Relaxed structures: CsTlClI

Films of CsTlClI with (110) faces were cut to different thicknesses. Each has the bulk's composition, and bare surfaces. Indices refer to the conventional cell of the ordered crystal (P4mm). The in-plane lattice was held at the bulk's, and all atoms relaxed.

CsTlClI (P4mm), relaxed in r2SCAN (VASP):
{"group": "P4mm", "cell": {"a": 4.936, "c": 7.672}, "sites": [["Cl", "1a", 0, 0, 0.0547], ["Cs", "1b", 0.5, 0.5, 0.9875], ["I", "1b", 0.5, 0.5, 0.4845], ["Tl", "1a", 0, 0, 0.4401]]}

The (110) surface of CsTlClI (P4mm), 3.4 Å film, relaxed in r2SCAN (VASP):
4
Lattice="7.6697 0 0 0 6.9805 0 0 0 13" pbc="T T F"
Cs 0.12 0 6.5
I 3.991 0 6.5
Tl 4.355 3.49 6.5
Cl 7.128 3.49 6.5

The (110) surface of CsTlClI (P4mm), 3.4 Å film, relaxed in PBEsol (VASP):
4
Lattice="7.5699 0 0 0 6.8411 0 0 0 13" pbc="T T F"
Cs 0.1 0 6.5
I 3.924 0 6.5
Tl 4.309 3.421 6.5
Cl 7.058 3.421 6.5

The (110) surface of CsTlClI (P4mm), 6.8 Å film, relaxed in r2SCAN (VASP):
8
Lattice="7.6697 0 0 0 6.9805 0 0 0 16.4205" pbc="T T F"
Cs 0.098 0 6.461
Tl 4.326 3.49 6.495
I 3.961 0 6.633
Cl 7.209 3.49 6.622
Cl 7.209 0 9.798
I 3.961 3.49 9.787
Tl 4.326 0 9.926
Cs 0.098 3.49 9.96

The (110) surface of CsTlClI (P4mm), 10.3 Å film, relaxed in r2SCAN (VASP):
12
Lattice="7.6697 0 0 0 6.9805 0 0 0 19.841" pbc="T T F"
I 3.927 0 6.438
Cs 0.065 0 6.477
Tl 4.288 3.49 6.51
Cl 7.148 3.49 6.575
Tl 4.348 0 9.92
Cl 7.333 0 9.92
Cs 0.197 3.49 9.92
I 4.047 3.49 9.92
Tl 4.288 3.49 13.331
Cl 7.148 3.49 13.266
Cs 0.065 0 13.364
I 3.927 0 13.403

The (110) surface of CsTlClI (P4mm), 10.3 Å film, relaxed in PBEsol (VASP):
12
Lattice="7.5699 0 0 0 6.8411 0 0 0 19.841" pbc="T T F"
Cs 0.06 0 6.54
I 3.878 0 6.508
Tl 4.245 3.421 6.589
Cl 7.076 3.421 6.624
Tl 4.284 0 9.92
Cl 7.225 0 9.92
Cs 0.17 3.421 9.92
I 3.975 3.421 9.92
Cl 7.076 3.421 13.217
Cs 0.06 0 13.301
I 3.878 0 13.333
Tl 4.245 3.421 13.252

The (110) surface of CsTlClI (P4mm), 13.7 Å film, relaxed in r2SCAN (VASP):
16
Lattice="7.6697 0 0 0 6.9805 0 0 0 23.2614" pbc="T T F"
Tl 4.317 3.49 6.407
Cs 0.097 0 6.453
I 3.961 0 6.456
Cl 7.184 3.49 6.573
I 3.967 3.49 9.751
Tl 4.293 0 9.858
Cl 7.256 0 9.861
Cs 0.113 3.49 9.939
Cs 0.113 0 13.322
Tl 4.293 3.49 13.404
Cl 7.256 3.49 13.4
I 3.967 0 13.511
Cl 7.184 0 16.689
Cs 0.097 3.49 16.808
I 3.961 3.49 16.806
Tl 4.317 0 16.854
